Relaxed point defects in GaPZnS (Pmn21)

Each is one defect in a periodic cell, named by the atoms that it adds and removes. Nearby atoms may have rearranged, and its site needn't be the most stable one. Unless it was free, the lattice is the bulk crystal's, which may come from another functional.

Cu in place of one Zn atom (CuGa12P12S12Zn11, charge -1), relaxed in r2SCAN:
48
Lattice="3.8236 -6.6415 6.2973 3.8236 -6.6415 -6.2973 7.6473 6.6415 0" pbc="T T T"
P 7.642 -6.092 -3.958
P 3.827 -6.019 -3.937
S 5.7 -2.778 -3.871
S 9.551 -2.764 -3.881
Ga 5.698 -7.141 -3.16
Ga 5.744 -0.561 -3.173
Ga 9.596 -0.498 -3.169
Cu 3.815 -3.932 -3.093
Zn 7.604 -3.904 -3.125
Zn 11.469 -3.914 -3.118
P 5.733 -7.186 -0.81
P 9.564 -7.195 -0.81
S 3.829 -3.886 -0.757
P 1.908 -0.553 -0.811
P 5.74 -0.56 -0.82
P 9.568 -0.542 -0.815
S 7.649 -10.519 -0.731
S 7.653 -3.884 -0.732
S 11.482 -3.882 -0.735
S 7.665 2.76 -0.741
Ga 7.652 -12.765 0.037
Ga 3.828 -6.084 -0.007
Ga 7.649 -6.126 -0.002
Ga 11.477 -6.123 0.004
Zn 1.959 -2.733 0.036
Zn 5.709 -2.742 0.024
Zn 9.565 -2.714 0.03
Ga 3.828 0.508 -0.006
Ga 7.649 0.517 -0.013
Zn 5.747 3.907 0.041
Zn 9.555 -9.36 0.08
Zn 5.747 -9.346 0.079
P 3.823 -6.094 2.342
P 7.646 -6.108 2.343
P 11.476 -6.093 2.343
P 7.646 0.548 2.337
S 5.774 -9.418 2.428
S 1.913 -2.76 2.42
S 5.732 -2.765 2.415
S 9.556 -2.764 2.413
Ga 5.728 -7.204 3.134
Ga 5.728 -0.522 3.145
Ga 9.559 -0.521 3.149
Zn 3.813 -3.926 3.203
Zn 7.642 -3.935 3.186
Zn 11.509 -3.906 3.162
P 9.564 -0.557 5.493
S 7.645 -3.885 5.565

Cu in place of one Zn atom (CuGa12P12S12Zn11, charge +1, atomic moments summing to 1.4 μB), relaxed in r2SCAN:
48
Lattice="3.8236 -6.6415 6.2973 3.8236 -6.6415 -6.2973 7.6473 6.6415 0" pbc="T T T"
P 7.664 -6.073 -3.951
P 3.834 -6.01 -3.916
S 5.714 -2.806 -3.883
S 9.576 -2.72 -3.891
Ga 5.742 -7.136 -3.156
Ga 5.718 -0.554 -3.161
Cu 3.821 -3.873 -3.091
Zn 7.656 -3.888 -3.113
Zn 11.471 -3.89 -3.109
Ga 9.55 -0.482 -3.148
P 5.74 -7.202 -0.799
P 9.567 -7.21 -0.807
S 3.822 -3.914 -0.775
P 1.909 -0.555 -0.801
P 5.743 -0.575 -0.812
P 9.561 -0.562 -0.802
S 7.652 -10.518 -0.739
S 7.656 -3.898 -0.733
S 11.478 -3.894 -0.73
S 7.65 2.743 -0.732
Ga 7.658 -12.745 0.003
Zn 9.574 -9.388 0.048
Ga 3.828 -6.134 -0.005
Ga 7.658 -6.135 -0.007
Ga 11.476 -6.133 -0.003
Zn 1.926 -2.75 0.021
Zn 5.73 -2.759 0.028
Zn 9.565 -2.744 0.039
Ga 3.837 0.5 -0.009
Ga 7.652 0.507 -0.001
Zn 5.746 3.903 0.032
Zn 5.735 -9.38 0.059
P 7.64 -6.103 2.345
P 11.451 -6.087 2.344
S 5.748 -9.424 2.427
P 3.816 -6.075 2.351
S 5.733 -2.762 2.402
S 9.548 -2.753 2.417
S 1.908 -2.733 2.401
P 7.644 0.569 2.352
Ga 5.721 -7.176 3.13
Ga 5.736 -0.527 3.141
Ga 9.551 -0.512 3.14
Zn 3.814 -3.893 3.19
Zn 7.638 -3.923 3.188
Zn 11.464 -3.899 3.186
P 9.572 -0.55 5.501
S 7.658 -3.902 5.566

Cu in place of one Zn atom (CuGa12P12S12Zn11, charge +3), loosely relaxed in r2SCAN:
48
Lattice="3.8236 -6.6415 6.2973 3.8236 -6.6415 -6.2973 7.6473 6.6415 0" pbc="T T T"
P 4.507 -5.414 -4.142
S 5.592 -3.618 -4.117
P 7.805 -6.201 -3.984
S 9.503 -2.768 -3.888
Ga 5.866 -7.143 -3.063
Zn 7.765 -4.112 -3.03
Zn 11.428 -3.907 -3.043
Ga 5.708 -0.136 -3.012
Cu 3.586 -3.693 -2.916
Ga 9.086 -0.77 -2.915
S 7.564 -10.419 -0.897
P 5.741 -7.16 -0.778
P 9.581 -7.245 -0.766
P 5.77 -0.581 -0.781
P 1.92 -0.516 -0.797
S 3.767 -3.861 -0.693
S 7.661 -3.903 -0.729
S 11.44 -3.88 -0.706
P 9.552 -0.577 -0.711
S 7.627 2.757 -0.698
Ga 7.677 -12.565 -0.137
Zn 9.528 -9.454 -0.119
Zn 5.682 -9.342 0.026
Ga 3.831 -6.082 -0.003
Ga 7.683 -6.131 -0.008
Ga 11.473 -6.115 -0.043
Zn 5.732 -2.786 0.015
Ga 3.855 0.516 -0.023
Zn 5.728 3.935 0.016
Zn 9.554 -2.761 0.125
Zn 1.851 -2.689 0.06
Ga 7.649 0.543 0.069
P 3.787 -6.089 2.329
P 7.597 -6.119 2.323
P 11.469 -6.023 2.309
S 5.653 -9.42 2.381
S 5.743 -2.82 2.371
S 1.796 -2.665 2.414
P 7.649 0.563 2.401
S 9.513 -2.764 2.472
Ga 5.681 -7.174 3.147
Zn 3.745 -3.871 3.057
Zn 7.619 -3.942 3.195
Ga 5.817 -0.66 3.195
Ga 9.562 -0.524 3.193
Zn 11.427 -3.854 3.256
S 7.676 -3.905 5.551
P 9.611 -0.506 5.565

Cu in place of one Zn atom (CuGa12P12S12Zn11, atomic moments summing to 0.7 μB), relaxed in r2SCAN:
48
Lattice="3.8236 -6.6415 6.2973 3.8236 -6.6415 -6.2973 7.6473 6.6415 0" pbc="T T T"
P 7.666 -6.075 -3.964
P 3.832 -6.012 -3.943
S 5.718 -2.821 -3.895
S 9.58 -2.718 -3.886
Ga 5.72 -0.568 -3.156
Ga 5.74 -7.123 -3.147
Cu 3.82 -3.889 -3.088
Zn 7.656 -3.892 -3.117
Zn 11.471 -3.901 -3.11
Ga 9.556 -0.47 -3.136
P 5.736 -7.191 -0.806
P 9.566 -7.205 -0.809
S 3.82 -3.91 -0.761
P 1.911 -0.561 -0.805
P 5.739 -0.576 -0.812
P 9.566 -0.553 -0.8
S 7.648 -10.509 -0.744
S 7.657 -3.893 -0.736
S 11.478 -3.886 -0.735
S 7.652 2.746 -0.738
Ga 7.659 -12.741 0.003
Zn 9.576 -9.377 0.049
Ga 3.83 -6.119 0.016
Ga 7.655 -6.133 -0.004
Ga 11.474 -6.125 -0.002
Zn 5.725 -2.758 0.029
Zn 1.933 -2.747 0.031
Zn 9.565 -2.731 0.039
Ga 3.833 0.505 -0.009
Ga 7.65 0.509 -0.002
Zn 5.749 3.91 0.036
Zn 5.735 -9.357 0.065
P 7.642 -6.116 2.339
P 11.446 -6.095 2.339
P 7.645 0.559 2.342
S 5.746 -9.438 2.417
P 3.82 -6.088 2.353
S 5.734 -2.765 2.406
S 9.544 -2.759 2.416
S 1.902 -2.733 2.41
Ga 5.724 -7.19 3.144
Ga 5.735 -0.523 3.149
Zn 3.811 -3.902 3.189
Zn 7.637 -3.936 3.182
Zn 11.468 -3.904 3.178
Ga 9.553 -0.513 3.153
P 9.566 -0.551 5.5
S 7.662 -3.895 5.556

Cu in place of one Zn atom (CuGa12P12S12Zn11, charge +2, atomic moments summing to 2.1 μB), relaxed in r2SCAN:
48
Lattice="3.8236 -6.6415 6.2973 3.8236 -6.6415 -6.2973 7.6473 6.6415 0" pbc="T T T"
P 7.654 -6.07 -3.951
P 3.811 -6.002 -3.926
S 5.699 -2.765 -3.883
S 9.564 -2.736 -3.891
Ga 5.711 -0.528 -3.157
Ga 5.748 -7.145 -3.127
Cu 3.841 -3.886 -3.088
Zn 7.638 -3.889 -3.115
Zn 11.465 -3.896 -3.106
Ga 9.539 -0.512 -3.142
P 5.739 -7.205 -0.783
P 9.562 -7.211 -0.804
S 3.825 -3.912 -0.768
P 1.913 -0.557 -0.795
P 5.741 -0.563 -0.806
P 9.565 -0.562 -0.797
S 7.651 -10.524 -0.747
S 7.651 -3.889 -0.741
S 11.473 -3.894 -0.732
S 7.655 2.75 -0.735
Ga 7.652 -12.749 -0.012
Zn 5.74 -9.398 0.036
Zn 9.563 -9.392 0.042
Ga 3.83 -6.128 -0.001
Ga 7.663 -6.119 -0.014
Ga 11.473 -6.129 -0.013
Zn 5.731 -2.753 0.027
Zn 1.925 -2.749 0.032
Zn 9.564 -2.748 0.036
Ga 3.837 0.517 -0.018
Ga 7.657 0.516 -0.01
Zn 5.742 3.894 0.032
P 7.638 -6.082 2.34
P 11.463 -6.081 2.342
P 7.643 0.564 2.348
S 5.785 -9.45 2.415
P 3.824 -6.092 2.354
S 5.724 -2.757 2.4
S 1.9 -2.727 2.413
S 9.56 -2.75 2.414
Ga 5.747 -7.194 3.135
Ga 5.745 -0.542 3.148
Ga 9.56 -0.525 3.15
Zn 3.81 -3.9 3.186
Zn 7.64 -3.902 3.188
Zn 11.476 -3.904 3.193
P 9.565 -0.559 5.507
S 7.652 -3.889 5.559
